Relaxed structures: P4/nmm HfSiS(001) on I-42d ZnGeP2(100)

9 cells of HfSiS(001) on 2 of ZnGeP2(100), with [010] along [001]; the film is strained by +3.0% and +1.3% in the plane and −1.2% along its normal. The learned potential PET-MAD placed the film on the substrate, for up to three pairs of terminations. DFT then relaxed up to 6 Å on each side of the interface, with the rest of the substrate held and the rest of the film rigid, and the same atoms of each slab alone.

The interface (36 Ge, 36 Hf, 72 P, 36 S, 36 Si and 36 Zn atoms), relaxed in r2SCAN+rVV10:
252
Lattice="0 10.6814 0 -10.8644 0 0 0 0 53.76" pbc="T T F"
P -9.922 2.16 6.954
P -4.49 2.16 6.954
P -6.081 3.75 7.047
P -0.649 3.75 7.047
Ge -8.098 2.897 8.368
Ge -2.666 2.897 8.368
Ge -10.425 5.463 8.415
Ge -4.993 5.463 8.415
Zn -10.578 0.52 8.483
Zn -5.146 0.52 8.483
Zn -8.696 7.295 8.677
Zn -3.264 7.295 8.677
P -9.55 9.345 9.595
P -4.118 9.345 9.595
P -6.939 1.32 9.674
P -1.507 1.32 9.674
P -6.71 6.573 9.655
P -1.278 6.573 9.655
P -9.395 4.04 9.925
P -3.962 4.04 9.925
Zn -5.456 2.621 11.043
Zn -0.024 2.621 11.043
Ge -5.514 8.049 10.998
Ge -0.082 8.049 10.998
Ge -8.182 10.638 11.046
Ge -2.75 10.638 11.046
Zn -8.076 5.4 11.194
Zn -2.644 5.4 11.194
P -9.502 1.303 12.425
P -4.069 1.303 12.425
P -9.567 6.748 12.418
P -4.135 6.748 12.418
P -6.811 9.352 12.397
P -1.379 9.352 12.397
P -6.759 3.991 12.47
P -1.327 3.991 12.47
Zn -5.432 0 13.783
Zn 0 0 13.783
Ge -8.148 2.67 13.783
Ge -2.716 2.67 13.783
Ge -5.432 5.341 13.783
Ge 0 5.341 13.783
Zn -8.148 8.011 13.783
Zn -2.716 8.011 13.783
P -6.813 1.335 15.142
P -1.381 1.335 15.142
P -9.506 4.005 15.119
P -4.074 4.005 15.119
P -6.767 6.676 15.142
P -1.335 6.676 15.142
P -9.506 9.346 15.164
P -4.074 9.346 15.164
Ge -8.148 0 16.5
Ge -2.716 0 16.5
Zn -5.432 2.67 16.5
Zn 0 2.67 16.5
Zn -8.148 5.341 16.5
Zn -2.716 5.341 16.5
Ge -5.432 8.011 16.5
Ge 0 8.011 16.5
P -6.79 9.346 17.835
P -1.358 9.346 17.835
P -9.484 1.335 17.858
P -4.051 1.335 17.858
P -6.79 4.005 17.88
P -1.358 4.005 17.88
P -9.529 6.676 17.858
P -4.097 6.676 17.858
Zn -5.432 0 19.216
Zn 0 0 19.216
Ge -8.148 2.67 19.216
Ge -2.716 2.67 19.216
Ge -5.432 5.341 19.216
Ge 0 5.341 19.216
Zn -8.148 8.011 19.216
Zn -2.716 8.011 19.216
P -6.813 1.335 20.574
P -1.381 1.335 20.574
P -9.506 4.005 20.551
P -4.074 4.005 20.551
P -6.767 6.676 20.574
P -1.335 6.676 20.574
P -9.506 9.346 20.596
P -4.074 9.346 20.596
Ge -8.148 0 21.932
Ge -2.716 0 21.932
Zn -5.432 2.67 21.932
Zn 0 2.67 21.932
Zn -8.148 5.341 21.932
Zn -2.716 5.341 21.932
Ge -5.432 8.011 21.932
Ge 0 8.011 21.932
P -9.484 1.335 23.29
P -4.051 1.335 23.29
P -6.79 4.005 23.313
P -1.358 4.005 23.313
P -9.529 6.676 23.29
P -4.097 6.676 23.29
P -6.79 9.346 23.267
P -1.358 9.346 23.267
Zn -5.432 0 24.648
Zn 0 0 24.648
Ge -8.148 2.67 24.648
Ge -2.716 2.67 24.648
Ge -5.432 5.341 24.648
Ge 0 5.341 24.648
Zn -8.148 8.011 24.648
Zn -2.716 8.011 24.648
P -6.851 1.281 26.009
P -1.306 1.341 25.992
P -9.503 4.004 25.984
P -4.123 3.996 25.962
P -6.781 6.683 26.046
P -1.276 6.756 26.001
P -4.084 9.318 25.999
P -9.476 9.368 26.046
Zn -2.76 5.399 27.192
Zn -5.59 2.728 27.304
Ge -2.642 10.611 27.254
Zn -10.747 2.614 27.423
Zn -8.229 5.363 27.411
Ge -5.399 8.014 27.396
Ge -10.787 8.07 27.416
Ge -8.156 10.647 27.462
P -3.979 1.373 28.368
P -1.319 4.146 28.471
P -4.186 6.546 28.697
P -6.995 3.922 28.788
P -1.397 9.297 28.779
P -9.383 1.304 28.87
P -9.562 6.723 28.865
P -6.745 9.277 28.872
Zn -5.393 0.267 29.739
Ge -2.728 2.815 29.658
Zn -0.286 0.305 29.944
Zn -2.433 7.466 29.878
Ge -5.914 5.597 29.997
Ge -0.584 5.786 29.987
Zn -7.714 7.486 30.231
Ge -8.191 2.667 30.524
P -4.593 3.709 30.82
P -1.525 1.764 31.171
P -5.851 1.971 31.204
P -9.835 4.717 31.255
S -7.385 7.466 32.738
S -3.649 7.367 32.764
S -10.829 0.14 32.917
S -3.744 0.096 32.913
S -7.364 0.173 32.924
S -3.732 3.848 32.876
S -0.102 7.45 32.896
S -10.828 3.883 32.965
S -7.284 3.919 33.027
Hf -1.9 1.891 33.697
Hf -9.056 2.015 33.816
Hf -5.551 1.974 33.826
Hf -9.128 5.643 33.802
Hf -5.541 5.624 33.837
Hf -1.847 5.688 33.834
Hf -5.514 9.167 33.843
Hf -9.137 9.145 33.871
Hf -1.873 9.137 33.858
Si -1.884 0.248 35.94
Si -7.315 2.036 35.948
Si -3.69 2.022 35.912
Si -0.072 2.039 35.893
Si -9.116 3.823 35.943
Si -5.499 3.816 35.94
Si -1.878 3.803 35.874
Si -7.31 5.609 35.946
Si -3.688 5.592 35.911
Si -0.066 5.603 35.94
Si -5.502 7.375 35.935
Si -3.698 9.148 35.945
Si -5.501 0.238 35.96
Si -9.123 0.255 35.955
Si -9.123 7.379 35.96
Si -1.881 7.377 35.953
Si -7.314 9.15 35.95
Si -0.071 9.153 35.963
Hf -7.311 0.254 38.069
Hf -3.69 0.254 38.069
Hf -0.068 0.254 38.069
Hf -7.311 3.814 38.069
Hf -3.69 3.814 38.069
Hf -0.068 3.814 38.069
Hf -7.311 7.375 38.069
Hf -3.69 7.375 38.069
Hf -0.068 7.375 38.069
S -9.122 2.034 38.932
S -5.5 2.034 38.932
S -1.879 2.034 38.932
S -9.122 5.594 38.932
S -5.5 5.594 38.932
S -1.879 5.594 38.932
S -9.122 9.155 38.932
S -5.5 9.155 38.932
S -1.879 9.155 38.932
S -7.311 0.253 40.841
S -3.69 0.253 40.841
S -0.069 0.253 40.841
S -7.311 3.814 40.841
S -3.69 3.814 40.841
S -0.069 3.814 40.841
S -7.311 7.374 40.841
S -3.69 7.374 40.841
S -0.069 7.374 40.841
Hf -9.122 2.033 41.705
Hf -5.501 2.033 41.705
Hf -1.879 2.033 41.705
Hf -9.122 5.594 41.705
Hf -5.501 5.594 41.705
Hf -1.879 5.594 41.705
Hf -9.122 9.154 41.705
Hf -5.501 9.154 41.705
Hf -1.879 9.154 41.705
Si -9.125 0.254 43.819
Si -5.503 0.254 43.819
Si -1.882 0.254 43.819
Si -7.314 2.036 43.815
Si -3.692 2.036 43.815
Si -0.071 2.036 43.815
Si -9.125 3.814 43.819
Si -5.503 3.814 43.819
Si -1.882 3.814 43.819
Si -7.314 5.596 43.815
Si -3.692 5.596 43.815
Si -0.071 5.596 43.815
Si -9.125 7.375 43.819
Si -5.503 7.375 43.819
Si -1.882 7.375 43.819
Si -7.314 9.156 43.815
Si -3.692 9.156 43.815
Si -0.071 9.156 43.815
Hf -7.311 0.254 45.923
Hf -3.69 0.254 45.923
Hf -0.068 0.254 45.923
Hf -7.311 3.815 45.923
Hf -3.69 3.815 45.923
Hf -0.068 3.815 45.923
Hf -7.311 7.375 45.923
Hf -3.69 7.375 45.923
Hf -0.068 7.375 45.923
S -9.122 2.035 46.869
S -5.501 2.035 46.869
S -1.879 2.035 46.869
S -9.122 5.595 46.869
S -5.501 5.595 46.869
S -1.879 5.595 46.869
S -9.122 9.156 46.869
S -5.501 9.156 46.869
S -1.879 9.156 46.869

The strained slab of P4/nmm HfSiS(001) alone (36 Hf, 36 S and 36 Si atoms), relaxed in r2SCAN+rVV10:
108
Lattice="0 10.6814 0 -10.8644 0 0 0 0 28" pbc="T T F"
S -7.315 0.226 6.986
S -3.694 0.226 6.986
S -0.072 0.226 6.986
S -7.315 3.787 6.986
S -3.694 3.787 6.986
S -0.072 3.787 6.986
S -7.315 7.347 6.986
S -3.694 7.347 6.986
S -0.072 7.347 6.986
Hf -9.126 2.006 7.939
Hf -5.504 2.006 7.939
Hf -1.883 2.006 7.939
Hf -9.126 5.567 7.939
Hf -5.504 5.567 7.939
Hf -1.883 5.567 7.939
Hf -9.126 9.127 7.939
Hf -5.504 9.127 7.939
Hf -1.883 9.127 7.939
Si -7.315 2.006 10.049
Si -3.694 2.006 10.049
Si -0.072 2.006 10.049
Si -7.315 5.567 10.049
Si -3.694 5.567 10.049
Si -0.072 5.567 10.049
Si -7.315 9.127 10.049
Si -3.694 9.127 10.049
Si -0.072 9.127 10.049
Si -9.126 0.226 10.055
Si -5.504 0.226 10.055
Si -1.883 0.226 10.055
Si -9.126 3.786 10.055
Si -5.504 3.786 10.055
Si -1.883 3.786 10.055
Si -9.126 7.347 10.055
Si -5.504 7.347 10.055
Si -1.883 7.347 10.055
Hf -7.315 0.226 12.182
Hf -3.694 0.226 12.182
Hf -0.072 0.226 12.182
Hf -7.315 3.786 12.182
Hf -3.694 3.786 12.182
Hf -0.072 3.786 12.182
Hf -7.315 7.347 12.182
Hf -3.694 7.347 12.182
Hf -0.072 7.347 12.182
S -9.126 2.006 13.045
S -5.504 2.006 13.045
S -1.883 2.006 13.045
S -9.126 5.566 13.045
S -5.504 5.566 13.045
S -1.883 5.566 13.045
S -9.126 9.127 13.045
S -5.504 9.127 13.045
S -1.883 9.127 13.045
S -7.315 0.225 14.955
S -3.694 0.225 14.955
S -0.072 0.225 14.955
S -7.315 3.786 14.955
S -3.694 3.786 14.955
S -0.072 3.786 14.955
S -7.315 7.346 14.955
S -3.694 7.346 14.955
S -0.072 7.346 14.955
Hf -9.126 2.005 15.818
Hf -5.505 2.005 15.818
Hf -1.883 2.005 15.818
Hf -9.126 5.566 15.818
Hf -5.505 5.566 15.818
Hf -1.883 5.566 15.818
Hf -9.126 9.126 15.818
Hf -5.505 9.126 15.818
Hf -1.883 9.126 15.818
Si -9.129 0.226 17.933
Si -5.507 0.226 17.933
Si -1.885 0.226 17.933
Si -7.318 2.007 17.928
Si -3.696 2.007 17.928
Si -0.075 2.007 17.928
Si -9.129 3.786 17.933
Si -5.507 3.786 17.933
Si -1.885 3.786 17.933
Si -7.318 5.568 17.928
Si -3.696 5.568 17.928
Si -0.075 5.568 17.928
Si -9.129 7.346 17.933
Si -5.507 7.346 17.933
Si -1.885 7.346 17.933
Si -7.318 9.128 17.928
Si -3.696 9.128 17.928
Si -0.075 9.128 17.928
Hf -7.315 0.226 20.037
Hf -3.694 0.226 20.037
Hf -0.072 0.226 20.037
Hf -7.315 3.787 20.037
Hf -3.694 3.787 20.037
Hf -0.072 3.787 20.037
Hf -7.315 7.347 20.037
Hf -3.694 7.347 20.037
Hf -0.072 7.347 20.037
S -9.126 2.007 20.983
S -5.504 2.007 20.983
S -1.883 2.007 20.983
S -9.126 5.567 20.983
S -5.504 5.567 20.983
S -1.883 5.567 20.983
S -9.126 9.128 20.983
S -5.504 9.128 20.983
S -1.883 9.128 20.983

The interface (36 Ge, 36 Hf, 72 P, 36 S, 36 Si and 36 Zn atoms), relaxed in r2SCAN+rVV10:
252
Lattice="0 10.6814 0 -10.8644 0 0 0 0 53.76" pbc="T T F"
Ge -5.879 7.4 6.703
Ge -0.447 7.4 6.703
Zn -5.434 2.688 8.075
Zn -0.002 2.688 8.075
P -9.237 1.213 8.255
P -3.805 1.213 8.255
P -7.012 4.242 8.426
P -1.58 4.242 8.426
P -9.999 7.118 8.636
P -4.567 7.118 8.636
P -6.172 8.706 8.559
P -0.74 8.706 8.559
Zn -10.697 0.053 9.733
Zn -5.265 0.053 9.733
Ge -8.217 2.666 9.758
Ge -2.784 2.666 9.758
Zn -8.075 7.998 9.837
Zn -2.643 7.998 9.837
Ge -5.539 5.349 9.898
Ge -0.107 5.349 9.898
P -6.802 1.312 11.098
P -1.37 1.312 11.098
P -9.533 4.012 11.163
P -4.101 4.012 11.163
P -9.455 9.368 11.213
P -4.022 9.368 11.213
P -6.839 6.644 11.303
P -1.406 6.644 11.303
Ge -8.114 0.024 12.538
Ge -2.682 0.024 12.538
Zn -5.456 2.644 12.512
Zn -0.024 2.644 12.512
Ge -10.856 8.023 12.541
Ge -5.424 8.023 12.541
Zn -8.209 5.292 12.589
Zn -2.777 5.292 12.589
P -9.484 1.335 13.907
P -4.051 1.335 13.907
P -6.79 4.005 13.929
P -1.358 4.005 13.929
P -9.529 6.676 13.907
P -4.097 6.676 13.907
P -6.79 9.346 13.884
P -1.358 9.346 13.884
Zn -5.432 0 15.265
Zn 0 0 15.265
Ge -8.148 2.67 15.265
Ge -2.716 2.67 15.265
Ge -5.432 5.341 15.265
Ge 0 5.341 15.265
Zn -8.148 8.011 15.265
Zn -2.716 8.011 15.265
P -6.813 1.335 16.623
P -1.381 1.335 16.623
P -9.506 4.005 16.6
P -4.074 4.005 16.6
P -6.767 6.676 16.623
P -1.335 6.676 16.623
P -9.506 9.346 16.646
P -4.074 9.346 16.646
Ge -8.148 0 17.981
Ge -2.716 0 17.981
Zn -5.432 2.67 17.981
Zn 0 2.67 17.981
Zn -8.148 5.341 17.981
Zn -2.716 5.341 17.981
Ge -5.432 8.011 17.981
Ge 0 8.011 17.981
P -9.484 1.335 19.339
P -4.051 1.335 19.339
P -9.529 6.676 19.339
P -4.097 6.676 19.339
P -6.79 9.346 19.316
P -1.358 9.346 19.316
P -6.79 4.005 19.362
P -1.358 4.005 19.362
Zn -5.432 0 20.697
Zn 0 0 20.697
Ge -8.148 2.67 20.697
Ge -2.716 2.67 20.697
Ge -5.432 5.341 20.697
Ge 0 5.341 20.697
Zn -8.148 8.011 20.697
Zn -2.716 8.011 20.697
P -9.506 4.005 22.032
P -4.074 4.005 22.032
P -6.813 1.335 22.055
P -1.381 1.335 22.055
P -6.767 6.676 22.055
P -1.335 6.676 22.055
P -9.506 9.346 22.078
P -4.074 9.346 22.078
Ge -8.148 0 23.413
Ge -2.716 0 23.413
Zn -5.432 2.67 23.413
Zn 0 2.67 23.413
Zn -8.148 5.341 23.413
Zn -2.716 5.341 23.413
Ge -5.432 8.011 23.413
Ge 0 8.011 23.413
P -6.79 9.346 24.748
P -1.358 9.346 24.748
P -9.484 1.335 24.771
P -4.051 1.335 24.771
P -6.79 4.005 24.794
P -1.358 4.005 24.794
P -9.529 6.676 24.771
P -4.097 6.676 24.771
Zn -0.107 0.107 26.114
Ge -8.147 2.685 26.143
Ge -5.391 5.28 26.137
Ge -0.002 5.322 26.13
Zn -8.145 8.005 26.082
Zn -2.691 7.983 26.131
Zn -5.407 10.664 26.101
Ge -2.706 2.672 26.189
P -9.529 9.428 27.282
P -6.757 1.345 27.41
P -6.763 6.635 27.378
P -9.544 4.003 27.505
P -1.32 6.642 27.5
P -4.065 9.318 27.452
P -1.408 1.357 27.628
P -4.028 4.012 27.572
Ge -8.181 0.032 28.672
Ge -5.428 7.934 28.738
Ge -10.819 8.127 28.666
Zn -8.198 5.45 28.8
Zn -5.435 2.591 28.922
Ge -2.816 10.632 28.93
Zn -2.662 5.411 29.049
Zn -10.796 2.639 29.051
P -7.076 9.075 29.888
P -6.915 3.983 30.093
P -1.444 9.138 30.148
P -9.242 7.177 30.15
P -9.128 1.41 30.263
P -4.146 6.822 30.325
P -4.041 1.31 30.365
P -1.325 4.011 30.632
Ge -10.771 5.644 30.779
Zn -10.546 10.427 30.882
Zn -5.643 10.491 30.927
Ge -5.287 5.005 31.29
S -10.151 2.541 33.208
S -6.538 2.526 33.182
S -2.888 2.518 33.231
S -10.182 6.043 33.191
S -2.845 6.148 33.216
S -6.558 6.156 33.168
S -10.154 9.674 33.171
S -6.458 9.73 33.203
S -2.893 9.684 33.196
Hf -4.686 4.334 34.044
Hf -8.325 0.814 34.115
Hf -4.685 0.8 34.12
Hf -1.119 0.797 34.147
Hf -8.328 4.277 34.114
Hf -1.134 4.286 34.082
Hf -8.33 7.907 34.11
Hf -4.659 7.902 34.104
Hf -1.139 7.894 34.129
Si -10.139 0.769 36.225
Si -6.514 0.776 36.224
Si -2.9 0.773 36.239
Si -8.328 2.548 36.236
Si -4.709 2.556 36.229
Si -1.087 2.554 36.241
Si -10.145 4.328 36.215
Si -6.513 4.332 36.207
Si -2.896 4.335 36.222
Si -8.331 6.109 36.204
Si -4.705 6.111 36.213
Si -1.088 6.102 36.225
Si -10.14 7.889 36.203
Si -6.515 7.895 36.202
Si -2.897 7.89 36.233
Si -8.326 9.677 36.212
Si -4.707 9.675 36.227
Si -1.083 9.674 36.233
Hf -10.139 2.552 38.353
Hf -6.518 2.552 38.353
Hf -2.896 2.552 38.353
Hf -10.139 6.112 38.353
Hf -6.518 6.112 38.353
Hf -2.896 6.112 38.353
Hf -10.139 9.673 38.353
Hf -6.518 9.673 38.353
Hf -2.896 9.673 38.353
S -8.328 0.771 39.216
S -4.707 0.771 39.216
S -1.085 0.771 39.216
S -8.328 4.332 39.216
S -4.707 4.332 39.216
S -1.085 4.332 39.216
S -8.328 7.892 39.216
S -4.707 7.892 39.216
S -1.085 7.892 39.216
S -10.139 2.551 41.126
S -6.518 2.551 41.126
S -2.896 2.551 41.126
S -10.139 6.112 41.126
S -6.518 6.112 41.126
S -2.896 6.112 41.126
S -10.139 9.672 41.126
S -6.518 9.672 41.126
S -2.896 9.672 41.126
Hf -8.329 0.771 41.989
Hf -4.707 0.771 41.989
Hf -1.086 0.771 41.989
Hf -8.329 4.331 41.989
Hf -4.707 4.331 41.989
Hf -1.086 4.331 41.989
Hf -8.329 7.892 41.989
Hf -4.707 7.892 41.989
Hf -1.086 7.892 41.989
Si -10.142 0.773 44.099
Si -6.52 0.773 44.099
Si -2.899 0.773 44.099
Si -8.331 2.551 44.104
Si -4.71 2.551 44.104
Si -1.088 2.551 44.104
Si -10.142 4.333 44.099
Si -6.52 4.333 44.099
Si -2.899 4.333 44.099
Si -8.331 6.112 44.104
Si -4.71 6.112 44.104
Si -1.088 6.112 44.104
Si -10.142 7.894 44.099
Si -6.52 7.894 44.099
Si -2.899 7.894 44.099
Si -8.331 9.672 44.104
Si -4.71 9.672 44.104
Si -1.088 9.672 44.104
Hf -10.139 2.552 46.208
Hf -6.518 2.552 46.208
Hf -2.896 2.552 46.208
Hf -10.139 6.113 46.208
Hf -6.518 6.113 46.208
Hf -2.896 6.113 46.208
Hf -10.139 9.673 46.208
Hf -6.518 9.673 46.208
Hf -2.896 9.673 46.208
S -8.328 0.772 47.154
S -4.707 0.772 47.154
S -1.085 0.772 47.154
S -8.328 4.333 47.154
S -4.707 4.333 47.154
S -1.085 4.333 47.154
S -8.328 7.893 47.154
S -4.707 7.893 47.154
S -1.085 7.893 47.154
